Relaxed structures from a DFT study of the hcp Ru(0001) / MnP-type NiSi(010) junction

They can include metastable forms and reference structures, such as a clean host or a free molecule. Learned potentials proposed many of the starting structures, and made any amorphous part.

The stack (Ni43Ru65Si43), relaxed in r2SCAN under constraints:
151
Lattice="7.3572 0 0 2.681 11.4025 0 0 0 35" pbc="T T F"
Ru 3.162 0.588 6.5
Ru 0.538 1.465 6.5
Ru 5.272 2.342 6.5
Ru 2.648 3.219 6.5
Ru 7.382 4.096 6.5
Ru 4.759 4.973 6.5
Ru 2.135 5.85 6.5
Ru 6.869 6.727 6.5
Ru 4.245 7.604 6.5
Ru 8.979 8.482 6.5
Ru 6.356 9.359 6.5
Ru 3.732 10.236 6.5
Ru 8.466 11.113 6.5
Ru 4.728 0.874 8.62
Ru 2.105 1.751 8.62
Ru 6.838 2.629 8.62
Ru 4.215 3.506 8.62
Ru 1.591 4.383 8.62
Ru 6.325 5.26 8.62
Ru 3.702 6.137 8.62
Ru 8.435 7.014 8.62
Ru 5.812 7.891 8.62
Ru 3.188 8.768 8.62
Ru 7.922 9.645 8.62
Ru 5.299 10.523 8.62
Ru 10.032 11.4 8.62
Ru 3.168 0.583 10.741
Ru 0.545 1.467 10.743
Ru 5.283 2.337 10.732
Ru 2.641 3.214 10.734
Ru 7.387 4.098 10.743
Ru 4.774 4.977 10.719
Ru 2.132 5.853 10.74
Ru 6.87 6.729 10.732
Ru 4.245 7.614 10.74
Ru 8.966 8.481 10.745
Ru 3.734 10.246 10.739
Ru 6.353 9.359 10.762
Ru 8.478 11.113 10.752
Ru 4.216 3.518 12.808
Ru 1.594 4.376 12.846
Ru 3.716 6.122 12.821
Ru 3.161 8.791 12.849
Ru 0.007 0.007 12.884
Ru 4.76 0.868 12.857
Ru 2.124 1.746 12.867
Ru 6.865 2.643 12.87
Ru 6.34 5.263 12.856
Ru 8.412 7.008 12.863
Ru 5.812 7.89 12.883
Ru 7.905 9.652 12.874
Ru 5.288 10.515 12.877
Ru 5.269 2.404 14.88
Ru 2.692 3.241 14.95
Ru 4.818 4.952 14.9
Ru 2.156 5.886 14.945
Ru 4.191 7.624 14.887
Ru 8.951 8.485 14.938
Ru 3.704 10.218 14.949
Ru 3.234 0.567 14.952
Ru 0.581 1.499 15.025
Ru 7.382 4.143 15.033
Ru 6.872 6.739 14.963
Ru 6.292 9.335 15.084
Ru 8.51 11.135 15.058
Si 1.732 4.449 16.84
Si 2.486 1.764 16.863
Ni 3.981 6.077 16.913
Si 7.322 0.333 16.986
Ni 4.828 1.283 17.026
Si 6.423 3.036 16.976
Si 2.12 7.174 17.001
Si 5.253 7.962 16.968
Si 7.282 10.413 16.973
Ni 4.966 10.665 17.095
Ni 4.083 3.658 17.187
Ni 6.323 5.347 17.165
Ni 7.449 8.042 17.229
Ni 9.58 9.499 17.213
Ni 7.733 3.955 18.779
Si 7.686 6.295 18.774
Ni 3.698 7.726 18.815
Ni 6.571 1.55 18.865
Si 1.406 1.832 18.941
Ni 2.492 5.364 18.856
Si 4.784 5.392 18.858
Ni 5.849 9.137 18.938
Si 3.702 10.043 18.89
Ni 4.311 0.024 19.041
Si 4.376 2.325 19.011
Si 8.132 9.389 19.023
Si 6.298 3.13 20.532
Si 1.866 3.807 20.529
Ni 6.281 5.43 20.55
Si 2.274 6.911 20.541
Si 5.208 7.548 20.524
Ni 0.767 0.198 20.6
Ni 2.906 1.626 20.637
Ni 4.106 3.989 20.598
Ni 7.456 7.773 20.577
Ni 2.306 9.199 20.629
Si 5.569 10.715 20.617
Si 8.604 11.376 20.588
Ni 4.378 0.126 22.276
Ni 6.532 1.559 22.274
Si 1.382 1.805 22.289
Si 4.387 2.426 22.275
Ni 7.71 3.933 22.25
Ni 2.52 5.352 22.259
Si 4.753 5.582 22.259
Si 7.722 6.221 22.264
Ni 3.712 7.709 22.266
Ni 5.865 9.138 22.266
Si 8.086 9.373 22.278
Si 3.718 10.013 22.292
Ni 0.764 0.185 23.957
Ni 2.926 1.613 23.957
Si 6.275 3.121 23.957
Si 1.89 3.767 23.957
Ni 4.11 3.986 23.957
Ni 6.272 5.413 23.957
Si 2.264 6.922 23.957
Si 5.236 7.568 23.957
Ni 7.456 7.787 23.957
Ni 2.261 9.214 23.957
Si 5.61 10.723 23.957
Si 8.582 11.369 23.957
Ni 4.376 0.128 25.65
Ni 6.538 1.556 25.65
Si 1.401 1.775 25.65
Si 4.373 2.421 25.65
Ni 7.722 3.929 25.65
Ni 2.526 5.357 25.65
Si 4.747 5.576 25.65
Si 7.719 6.222 25.65
Ni 3.711 7.73 25.65
Ni 5.873 9.157 25.65
Si 8.093 9.377 25.65
Si 3.708 10.022 25.65
Ni 0.764 0.185 27.343
Ni 2.926 1.613 27.343
Si 6.275 3.121 27.343
Si 1.89 3.767 27.343
Ni 4.11 3.986 27.343
Ni 6.272 5.413 27.343
Si 2.264 6.922 27.343
Si 5.236 7.568 27.343
Ni 7.456 7.787 27.343
Ni 2.261 9.214 27.343
Si 5.61 10.723 27.343
Si 8.582 11.369 27.343

The stack (Ni43Ru65Si43), relaxed in r2SCAN under constraints:
151
Lattice="7.3572 0 0 2.681 11.4025 0 0 0 35" pbc="T T F"
Ru 3.162 0.588 6.5
Ru 0.538 1.465 6.5
Ru 5.272 2.342 6.5
Ru 2.648 3.219 6.5
Ru 7.382 4.096 6.5
Ru 4.759 4.973 6.5
Ru 2.135 5.85 6.5
Ru 6.869 6.727 6.5
Ru 4.245 7.604 6.5
Ru 8.979 8.482 6.5
Ru 6.356 9.359 6.5
Ru 3.732 10.236 6.5
Ru 8.466 11.113 6.5
Ru 4.728 0.874 8.62
Ru 2.105 1.751 8.62
Ru 6.838 2.629 8.62
Ru 4.215 3.506 8.62
Ru 1.591 4.383 8.62
Ru 6.325 5.26 8.62
Ru 3.702 6.137 8.62
Ru 8.435 7.014 8.62
Ru 5.812 7.891 8.62
Ru 3.188 8.768 8.62
Ru 7.922 9.645 8.62
Ru 5.299 10.523 8.62
Ru 10.032 11.4 8.62
Ru 3.159 0.594 10.736
Ru 0.538 1.467 10.739
Ru 5.261 2.356 10.746
Ru 6.888 6.724 10.728
Ru 4.234 7.605 10.724
Ru 8.991 8.479 10.741
Ru 6.355 9.362 10.728
Ru 3.735 10.238 10.738
Ru 8.473 11.117 10.728
Ru 2.637 3.224 10.752
Ru 7.386 4.102 10.758
Ru 4.753 4.971 10.754
Ru 2.135 5.843 10.753
Ru 4.714 0.876 12.815
Ru 3.704 6.137 12.847
Ru 5.827 7.88 12.806
Ru 7.931 9.659 12.834
Ru 2.682 11.384 12.837
Ru 2.101 1.754 12.873
Ru 6.837 2.632 12.854
Ru 4.181 3.523 12.9
Ru 1.586 4.395 12.924
Ru 6.317 5.263 12.869
Ru 8.472 7.003 12.877
Ru 3.222 8.792 12.868
Ru 5.288 10.531 12.853
Ru 0.533 1.461 14.924
Ru 5.273 2.351 14.93
Ru 6.891 6.788 14.881
Ru 4.332 7.603 14.901
Ru 9.02 8.525 14.938
Ru 6.373 9.318 14.857
Ru 8.467 11.15 14.927
Ru 3.164 0.613 14.977
Ru 2.573 3.21 14.985
Ru 7.356 4.072 15.002
Ru 4.708 4.989 15.042
Ru 2.206 5.856 15.142
Ru 3.758 10.28 15.1
Si 7.971 9.732 16.795
Si 4.71 1.013 16.916
Si 5.485 3.562 16.937
Ni 6.386 5.601 16.946
Si 8.774 7.337 16.933
Si 1.78 0.741 16.987
Si 3.981 8.779 17.001
Ni 5.722 10.343 16.982
Si 8.478 4.846 17.051
Ni 6.943 0.148 17.19
Ni 0.694 2.672 17.197
Ni 4.066 6.515 17.189
Ni 6.381 7.989 17.231
Ni 3.218 4.137 17.265
Ni 3.352 0.467 18.85
Si 6.719 1.754 18.832
Si 2.338 2.576 18.79
Ni 3.929 10.329 18.827
Ni 4.599 2.668 18.872
Ni 6.74 4.08 18.887
Si 2.788 5.635 18.908
Si 5.628 6.346 18.894
Ni 7.925 6.457 18.851
Ni 2.748 7.926 18.852
Si 9.064 10.04 18.903
Si 6.138 9.502 18.982
Si 1.866 0.517 20.544
Si 4.82 1.126 20.545
Ni 0.82 2.636 20.538
Si 5.214 4.284 20.535
Si 8.18 4.922 20.548
Si 8.57 8.062 20.525
Si 4.169 8.768 20.528
Ni 7.008 0.267 20.566
Ni 2.987 4.065 20.59
Ni 4.174 6.457 20.614
Ni 6.341 7.863 20.564
Ni 7.547 10.249 20.591
Si 6.738 1.837 22.243
Si 2.35 2.474 22.241
Ni 4.578 2.701 22.239
Ni 6.741 4.128 22.246
Ni 7.928 6.507 22.244
Ni 2.732 7.935 22.241
Si 6.071 9.44 22.249
Ni 3.921 10.31 22.248
Ni 3.394 0.331 22.252
Si 2.714 5.637 22.256
Si 5.717 6.268 22.264
Si 9.069 10.068 22.261
Ni 7.003 0.271 23.934
Si 1.866 0.49 23.934
Si 4.838 1.136 23.934
Ni 0.83 2.644 23.934
Ni 2.992 4.072 23.934
Si 5.212 4.291 23.934
Si 8.184 4.936 23.934
Ni 4.176 6.445 23.934
Ni 6.338 7.872 23.934
Si 8.558 8.091 23.934
Si 4.173 8.737 23.934
Ni 7.522 10.246 23.934
Ni 3.391 0.327 25.627
Si 6.741 1.836 25.627
Si 2.356 2.482 25.627
Ni 4.576 2.701 25.627
Ni 6.737 4.128 25.627
Si 2.729 5.637 25.627
Si 5.702 6.283 25.627
Ni 7.922 6.502 25.627
Ni 2.726 7.929 25.627
Si 6.075 9.438 25.627
Si 9.048 10.083 25.627
Ni 3.911 10.303 25.627
Ni 7.003 0.271 27.32
Si 1.866 0.49 27.32
Si 4.838 1.136 27.32
Ni 0.83 2.644 27.32
Ni 2.992 4.072 27.32
Si 5.212 4.291 27.32
Si 8.184 4.936 27.32
Ni 4.176 6.445 27.32
Ni 6.338 7.872 27.32
Si 8.558 8.091 27.32
Si 4.173 8.737 27.32
Ni 7.522 10.246 27.32

The stack (Ni44Ru65Si44), relaxed in r2SCAN under constraints:
153
Lattice="7.3572 0 0 2.681 11.4025 0 0 0 35" pbc="T T F"
Ru 3.162 0.588 6.5
Ru 0.538 1.465 6.5
Ru 5.272 2.342 6.5
Ru 2.648 3.219 6.5
Ru 7.382 4.096 6.5
Ru 4.759 4.973 6.5
Ru 2.135 5.85 6.5
Ru 6.869 6.727 6.5
Ru 4.245 7.604 6.5
Ru 8.979 8.482 6.5
Ru 6.356 9.359 6.5
Ru 3.732 10.236 6.5
Ru 8.466 11.113 6.5
Ru 4.728 0.874 8.62
Ru 2.105 1.751 8.62
Ru 6.838 2.629 8.62
Ru 4.215 3.506 8.62
Ru 1.591 4.383 8.62
Ru 6.325 5.26 8.62
Ru 3.702 6.137 8.62
Ru 8.435 7.014 8.62
Ru 5.812 7.891 8.62
Ru 3.188 8.768 8.62
Ru 7.922 9.645 8.62
Ru 5.299 10.523 8.62
Ru 10.032 11.4 8.62
Ru 3.18 0.58 10.728
Ru 0.54 1.473 10.728
Ru 5.279 2.34 10.731
Ru 2.651 3.224 10.73
Ru 7.378 4.111 10.747
Ru 4.764 4.982 10.739
Ru 6.862 6.736 10.749
Ru 4.255 7.607 10.74
Ru 3.75 10.247 10.735
Ru 8.465 11.114 10.741
Ru 2.119 5.857 10.752
Ru 8.97 8.484 10.75
Ru 6.365 9.352 10.75
Ru 7.357 0.017 12.848
Ru 2.131 1.739 12.819
Ru 6.838 2.639 12.838
Ru 4.234 3.503 12.828
Ru 3.674 6.14 12.845
Ru 3.204 8.784 12.811
Ru 4.751 0.877 12.877
Ru 1.586 4.385 12.853
Ru 6.334 5.278 12.885
Ru 8.405 7.012 12.893
Ru 5.796 7.901 12.909
Ru 7.908 9.657 12.874
Ru 5.358 10.516 12.87
Ru 0.606 1.532 14.881
Ru 2.693 3.173 14.887
Ru 4.732 4.954 14.911
Ru 4.178 7.598 14.945
Ru 9.071 8.474 14.933
Ru 3.787 10.251 14.891
Ru 3.173 0.604 14.986
Ru 5.305 2.394 14.968
Ru 7.38 4.103 14.985
Ru 2.073 5.838 15
Ru 6.875 6.724 15.011
Ru 8.501 11.156 15.037
Ru 6.356 9.313 15.181
Si 0.253 0.183 16.773
Si 8.162 9.61 16.817
Si 4.713 1.008 16.906
Si 1.766 3.82 16.979
Si 5.806 4.528 16.976
Si 1.865 7.294 17.047
Si 5.262 10.541 16.981
Ni 7.07 2.525 17.075
Ni 4.012 3.208 17.115
Ni 3.6 5.682 17.101
Si 4.897 7.57 17.145
Ni 7.785 5.542 17.155
Ni 3.221 9.265 17.165
Ni 2.125 1.518 17.331
Ni 6.984 7.852 17.592
Ni 8.841 11.079 18.429
Ni 3.254 7.476 18.913
Ni 3.601 0.14 18.958
Ni 5.517 1.887 18.964
Ni 5.188 9.132 18.977
Si 0.499 1.758 19.074
Si 3.368 2.523 19.134
Ni 6.911 4.008 19.095
Ni 1.911 5.27 19.14
Si 4.188 5.348 19.192
Si 7.159 6.264 19.209
Si 7.395 9.419 19.178
Si 3.026 9.717 19.351
Si 5.133 0.205 20.676
Si 1.107 3.784 20.742
Si 1.705 6.991 20.702
Si 4.927 10.691 20.702
Ni 0.035 0.144 20.766
Ni 2.1 1.588 20.751
Si 5.51 3.17 20.804
Ni 5.643 5.454 20.845
Si 4.557 7.552 20.777
Ni 6.788 7.827 20.842
Ni 3.328 3.992 20.89
Ni 8.84 9.27 20.923
Ni 3.62 0.145 22.445
Ni 5.789 1.569 22.488
Si 0.648 1.773 22.482
Si 3.609 2.416 22.489
Ni 6.995 3.94 22.487
Ni 1.799 5.38 22.475
Si 4.027 5.614 22.486
Si 7.041 6.246 22.515
Ni 2.992 7.742 22.498
Ni 5.132 9.167 22.471
Si 7.319 9.445 22.536
Si 3 10.044 22.495
Ni 7.391 0.206 24.173
Ni 2.196 1.634 24.173
Si 5.545 3.142 24.173
Si 1.16 3.788 24.173
Ni 3.38 4.007 24.173
Ni 5.542 5.435 24.173
Si 8.891 6.943 24.173
Si 4.506 7.589 24.173
Ni 6.726 7.808 24.173
Ni 8.888 9.236 24.173
Si 4.88 10.744 24.173
Si 7.852 11.39 24.173
Ni 3.646 0.15 25.866
Ni 5.808 1.577 25.866
Si 0.67 1.796 25.866
Si 3.643 2.442 25.866
Ni 6.992 3.951 25.866
Ni 1.796 5.378 25.866
Si 4.016 5.597 25.866
Si 6.989 6.243 25.866
Ni 2.981 7.751 25.866
Ni 5.142 9.179 25.866
Si 7.363 9.398 25.866
Si 2.978 10.044 25.866
Ni 7.391 0.206 27.559
Ni 2.196 1.634 27.559
Si 5.545 3.142 27.559
Si 1.16 3.788 27.559
Ni 3.38 4.007 27.559
Ni 5.542 5.435 27.559
Si 8.891 6.943 27.559
Si 4.506 7.589 27.559
Ni 6.726 7.808 27.559
Ni 8.888 9.236 27.559
Si 4.88 10.744 27.559
Si 7.852 11.39 27.559

The stack (Ni42Ru65Si42), relaxed in r2SCAN under constraints:
149
Lattice="7.3572 0 0 2.681 11.4025 0 0 0 35" pbc="T T F"
Ru 3.162 0.588 6.5
Ru 0.538 1.465 6.5
Ru 5.272 2.342 6.5
Ru 2.648 3.219 6.5
Ru 7.382 4.096 6.5
Ru 4.759 4.973 6.5
Ru 2.135 5.85 6.5
Ru 6.869 6.727 6.5
Ru 4.245 7.604 6.5
Ru 8.979 8.482 6.5
Ru 6.356 9.359 6.5
Ru 3.732 10.236 6.5
Ru 8.466 11.113 6.5
Ru 4.728 0.874 8.62
Ru 2.105 1.751 8.62
Ru 6.838 2.629 8.62
Ru 4.215 3.506 8.62
Ru 1.591 4.383 8.62
Ru 6.325 5.26 8.62
Ru 3.702 6.137 8.62
Ru 8.435 7.014 8.62
Ru 5.812 7.891 8.62
Ru 3.188 8.768 8.62
Ru 7.922 9.645 8.62
Ru 5.299 10.523 8.62
Ru 10.032 11.4 8.62
Ru 3.165 0.592 10.74
Ru 0.55 1.473 10.733
Ru 5.275 2.34 10.742
Ru 2.644 3.229 10.737
Ru 7.375 4.101 10.747
Ru 6.872 6.738 10.748
Ru 4.26 7.596 10.745
Ru 8.992 8.476 10.741
Ru 6.359 9.361 10.717
Ru 3.748 10.233 10.737
Ru 8.463 11.114 10.739
Ru 4.745 4.969 10.765
Ru 2.126 5.851 10.753
Ru 0.006 0.005 12.818
Ru 4.721 0.874 12.848
Ru 2.121 1.763 12.839
Ru 3.22 8.752 12.833
Ru 7.931 9.641 12.836
Ru 6.821 2.617 12.861
Ru 4.214 3.471 12.874
Ru 1.567 4.403 12.896
Ru 6.31 5.284 12.856
Ru 3.658 6.138 12.882
Ru 8.437 7.013 12.883
Ru 5.833 7.925 12.887
Ru 5.333 10.537 12.873
Ru 0.558 1.462 14.889
Ru 2.643 3.271 14.924
Ru 7.305 4.108 14.925
Ru 4.674 4.958 14.918
Ru 9.057 8.522 14.941
Ru 6.452 9.414 14.935
Ru 3.756 10.27 14.905
Ru 8.517 11.097 14.896
Ru 5.353 2.303 15.046
Ru 2.106 5.823 15.045
Ru 6.829 6.768 15.017
Ru 4.357 7.536 15.004
Ru 3.117 0.631 15.078
Si 3.632 8.792 16.818
Si 4.656 0.546 16.904
Si 5.343 3.735 16.942
Si 8.309 7.401 16.903
Si 8.287 4.361 17.006
Si 4.367 11.328 16.954
Ni 6.887 0.863 17.113
Ni 1.843 2.195 17.081
Ni 5.187 6.05 17.102
Ni 6.107 8.311 17.135
Ni 8.407 9.765 17.104
Ni 3.141 4.626 17.152
Ni 3.201 0.688 18.697
Ni 5.368 2.149 18.712
Si 7.62 2.365 18.694
Si 3.248 2.998 18.707
Ni 6.622 4.501 18.723
Ni 8.737 5.974 18.684
Si 3.622 6.255 18.693
Ni 2.485 8.322 18.726
Ni 4.614 9.774 18.731
Si 6.848 9.93 18.673
Si 9.806 10.649 18.711
Si 6.551 6.794 18.751
Si 4.711 0.553 20.383
Ni 6.934 0.792 20.414
Ni 1.768 2.208 20.406
Si 5.123 3.713 20.383
Si 8.116 4.359 20.402
Ni 2.968 4.591 20.38
Ni 5.105 6.009 20.433
Si 8.43 7.514 20.403
Si 4.04 8.162 20.391
Ni 6.264 8.381 20.414
Ni 8.406 9.811 20.398
Si 4.414 11.328 20.401
Ni 3.194 0.727 22.086
Ni 5.361 2.15 22.083
Si 7.581 2.375 22.085
Si 3.209 3.023 22.079
Ni 6.554 4.519 22.083
Ni 8.707 5.948 22.086
Si 3.56 6.175 22.09
Si 6.551 6.814 22.094
Ni 2.524 8.324 22.086
Ni 4.683 9.751 22.085
Si 6.901 9.983 22.091
Si 2.521 10.616 22.081
Si 4.725 0.563 23.772
Ni 6.945 0.782 23.772
Ni 1.749 2.209 23.772
Si 5.099 3.718 23.772
Si 8.071 4.364 23.772
Ni 2.934 4.583 23.772
Ni 5.095 6.01 23.772
Si 8.445 7.519 23.772
Si 4.06 8.165 23.772
Ni 6.28 8.384 23.772
Ni 8.442 9.811 23.772
Si 4.434 11.32 23.772
Ni 3.2 0.725 25.465
Ni 5.361 2.153 25.465
Si 7.581 2.372 25.465
Si 3.196 3.018 25.465
Ni 6.546 4.526 25.465
Ni 8.707 5.954 25.465
Si 3.57 6.173 25.465
Si 6.542 6.819 25.465
Ni 2.534 8.327 25.465
Ni 4.696 9.754 25.465
Si 6.916 9.973 25.465
Si 2.531 10.619 25.465
Si 4.725 0.563 27.158
Ni 6.945 0.782 27.158
Ni 1.749 2.209 27.158
Si 5.099 3.718 27.158
Si 8.071 4.364 27.158
Ni 2.934 4.583 27.158
Ni 5.095 6.01 27.158
Si 8.445 7.519 27.158
Si 4.06 8.165 27.158
Ni 6.28 8.384 27.158
Ni 8.442 9.811 27.158
Si 4.434 11.32 27.158

The stack (Ni45Ru65Si45), relaxed in r2SCAN under constraints:
155
Lattice="7.3572 0 0 2.681 11.4025 0 0 0 35" pbc="T T F"
Ru 3.162 0.588 6.5
Ru 0.538 1.465 6.5
Ru 5.272 2.342 6.5
Ru 2.648 3.219 6.5
Ru 7.382 4.096 6.5
Ru 4.759 4.973 6.5
Ru 2.135 5.85 6.5
Ru 6.869 6.727 6.5
Ru 4.245 7.604 6.5
Ru 8.979 8.482 6.5
Ru 6.356 9.359 6.5
Ru 3.732 10.236 6.5
Ru 8.466 11.113 6.5
Ru 4.728 0.874 8.62
Ru 2.105 1.751 8.62
Ru 6.838 2.629 8.62
Ru 4.215 3.506 8.62
Ru 1.591 4.383 8.62
Ru 6.325 5.26 8.62
Ru 3.702 6.137 8.62
Ru 8.435 7.014 8.62
Ru 5.812 7.891 8.62
Ru 3.188 8.768 8.62
Ru 7.922 9.645 8.62
Ru 5.299 10.523 8.62
Ru 10.032 11.4 8.62
Ru 3.165 0.588 10.742
Ru 0.546 1.464 10.726
Ru 5.277 2.351 10.741
Ru 2.643 3.216 10.732
Ru 7.382 4.101 10.742
Ru 4.758 4.986 10.744
Ru 2.147 5.852 10.736
Ru 6.855 6.729 10.732
Ru 4.247 7.616 10.744
Ru 8.996 8.485 10.729
Ru 6.344 9.357 10.744
Ru 3.743 10.232 10.746
Ru 8.475 11.126 10.732
Ru 4.723 0.891 12.842
Ru 4.211 3.513 12.838
Ru 1.58 4.392 12.831
Ru 8.415 7.013 12.816
Ru 7.942 9.658 12.798
Ru 2.108 1.714 12.864
Ru 6.863 2.642 12.866
Ru 6.329 5.258 12.873
Ru 3.714 6.179 12.873
Ru 5.801 7.883 12.877
Ru 3.191 8.77 12.907
Ru 5.293 10.533 12.87
Ru 2.707 11.395 12.853
Ru 5.291 2.427 14.939
Ru 2.659 3.197 14.878
Ru 4.742 4.997 14.947
Ru 2.141 5.892 14.929
Ru 8.879 8.468 14.928
Ru 6.436 9.357 14.91
Ru 8.498 11.106 14.898
Ru 0.53 1.457 14.953
Ru 7.377 4.082 15.041
Ru 6.883 6.719 14.954
Ru 3.173 0.587 15.108
Ru 4.304 7.623 15.124
Ru 3.678 10.241 15.128
Si 1.81 4.357 16.722
Si 5.115 0.99 16.782
Si 5.73 3.947 16.836
Si 5.35 10.243 16.827
Si 1.917 1.685 16.902
Si 2.624 8.774 16.937
Si 3.373 6.327 16.975
Si 6.583 8.117 16.952
Si 9.986 11.296 17.044
Ni 3.719 2.952 17.228
Ni 8.473 6.856 17.181
Ni 7.969 10.002 17.203
Ni 5.545 6.175 17.297
Ni 7.068 2.152 17.46
Ni 7.442 4.678 18.034
Ni 4.498 8.348 18.017
Ni 3.472 0.485 18.161
Ni 2.539 4.927 18.79
Ni 4.869 4.333 18.937
Si 5.333 2.13 19.033
Ni 1.029 0.817 19.116
Ni 2.501 9.873 19.063
Ni 7.508 8.407 19.19
Si 4.796 10.208 19.242
Si 0.993 3.091 19.294
Si 4.228 6.556 19.369
Si 7.667 10.636 19.364
Si 8.496 6.463 19.454
Ni 3.139 2.419 19.572
Ni 6.37 6.061 19.684
Ni 4.022 8.507 20.807
Si 9.621 11.395 20.839
Si 2.456 0.725 20.94
Ni 4.744 0.875 20.944
Ni 6.87 2.287 20.911
Si 9.112 8.416 20.9
Si 2.914 3.991 21.034
Si 5.794 4.362 21.001
Ni 8.04 4.688 20.997
Si 6.194 7.746 21.045
Ni 6.18 9.967 21.016
Ni 2.747 6.24 21.052
Ni 3.113 2.281 22.619
Si 5.347 2.474 22.645
Si 0.936 3.132 22.648
Ni 6.41 6.107 22.634
Si 4.248 7.005 22.625
Ni 2.429 9.899 22.631
Ni 0.936 0.834 22.652
Ni 4.291 4.681 22.69
Si 8.61 6.356 22.706
Ni 7.627 8.51 22.697
Si 4.635 10.087 22.655
Si 7.653 10.784 22.661
Si 6.852 0.062 24.345
Si 2.467 0.708 24.345
Ni 4.687 0.927 24.345
Ni 6.849 2.355 24.345
Si 2.841 3.863 24.345
Si 5.813 4.509 24.345
Ni 8.033 4.728 24.345
Ni 2.837 6.156 24.345
Si 6.187 7.664 24.345
Si 9.159 8.31 24.345
Ni 4.022 8.529 24.345
Ni 6.184 9.956 24.345
Ni 0.942 0.871 26.038
Ni 3.103 2.298 26.038
Si 5.323 2.517 26.038
Si 0.938 3.163 26.038
Ni 4.288 4.672 26.038
Ni 6.449 6.099 26.038
Si 8.669 6.318 26.038
Si 4.284 6.964 26.038
Ni 7.634 8.472 26.038
Ni 2.438 9.9 26.038
Si 4.658 10.119 26.038
Si 7.631 10.765 26.038
Si 6.852 0.062 27.731
Si 2.467 0.708 27.731
Ni 4.687 0.927 27.731
Ni 6.849 2.355 27.731
Si 2.841 3.863 27.731
Si 5.813 4.509 27.731
Ni 8.033 4.728 27.731
Ni 2.837 6.156 27.731
Si 6.187 7.664 27.731
Si 9.159 8.31 27.731
Ni 4.022 8.529 27.731
Ni 6.184 9.956 27.731
